Relaxed surfaces of BaN12Hf12C3 (C2/m)

Miller indices refer to the conventional cell with roughly a = 5.6 Å, b = 9.8 Å, c = 14.0 Å, beta = 97.7°. A slab's termination, or an adsorbate's site, needn't be the most stable one. Unless it was free, the lattice is the bulk crystal's, which may come from another functional.

A (001) slab (2 Ba, 6 C, 24 Hf and 24 N atoms), relaxed in r2SCAN:
56
Lattice="5.6098 0 0 0.0003 9.7167 0 0 0 30.3648" pbc="T T F"
Ba 5.562 0.015 8.291
N 0.898 1.543 10.141
N 0.897 8.187 10.138
N 3.797 0.007 10.167
N 3.734 3.209 10.197
N 0.926 4.863 10.171
N 3.733 6.516 10.195
Hf 1.852 3.243 10.973
Hf 4.652 4.863 10.977
Hf 1.85 6.486 10.967
Hf 1.915 0.007 11.126
Hf 4.658 8.066 11.141
Hf 4.66 1.664 11.15
N 0.002 3.228 12.55
N 2.79 4.861 12.541
N 0.001 6.497 12.547
N 0.016 0.007 12.6
N 2.802 1.609 12.559
N 2.803 8.119 12.555
Hf 0.93 4.858 13.823
Hf 3.727 6.47 13.844
Hf 3.762 0.008 13.904
Hf 0.95 1.623 13.881
Hf 3.734 3.249 13.866
Hf 0.942 8.105 13.869
C 1.872 0.007 15.2
C 4.676 1.627 15.201
C 1.872 3.243 15.182
C 4.678 4.858 15.163
C 1.872 6.478 15.164
C 4.677 8.101 15.182
Hf 0.018 0.016 16.521
Hf 2.815 1.627 16.542
Hf 0.011 3.237 16.499
Hf 2.795 4.863 16.484
Hf 5.592 6.478 16.461
Hf 2.803 8.097 16.496
N 0.955 1.624 17.824
N 3.742 3.258 17.815
N 0.942 4.877 17.806
N 3.729 6.478 17.764
N 0.942 8.084 17.81
N 3.744 9.706 17.818
Hf 4.694 4.822 19.215
Hf 1.829 6.479 19.239
Hf 4.697 8.137 19.224
Hf 1.895 0 19.398
Hf 4.702 1.623 19.388
Hf 1.893 3.243 19.391
N 2.818 1.623 20.193
N 0.011 3.276 20.168
N 2.847 4.943 20.224
N 5.558 6.479 20.198
N 2.848 8.015 20.227
N 0.012 9.686 20.17
Ba 3.792 6.471 22.074

A (001) slab (1 Ba, 3 C, 12 Hf and 12 N atoms), relaxed in r2SCAN with the first 9 atoms held:
28
Lattice="5.6098 0 0 2.8047 4.8583 0 0 0 28.1025" pbc="T T F"
N 2.803 1.623 12.549
N 5.607 3.242 12.549
N 5.607 0.004 12.57
Hf 1.863 0.003 13.867
Hf 4.675 1.618 13.863
Hf 7.48 3.246 13.867
C 3.737 0.004 15.182
C 6.543 1.624 15.182
C 3.737 3.243 15.182
Ba 5.607 0.004 8.189
N 1.81 0.004 10.146
N 4.701 1.574 10.145
N 7.506 3.292 10.146
Hf 3.706 0.004 11.118
Hf 6.558 1.65 11.118
Hf 3.753 3.216 11.117
Hf 5.607 0.004 16.556
Hf 2.803 1.624 16.553
Hf 5.607 3.243 16.553
N 1.867 0.004 17.733
N 4.673 1.623 17.732
N 7.478 3.243 17.733
Hf 3.738 0.004 19.395
Hf 6.542 1.623 19.395
Hf 3.737 3.243 19.395
N 5.608 0.004 20.133
N 2.803 1.623 20.132
N 5.607 3.243 20.132
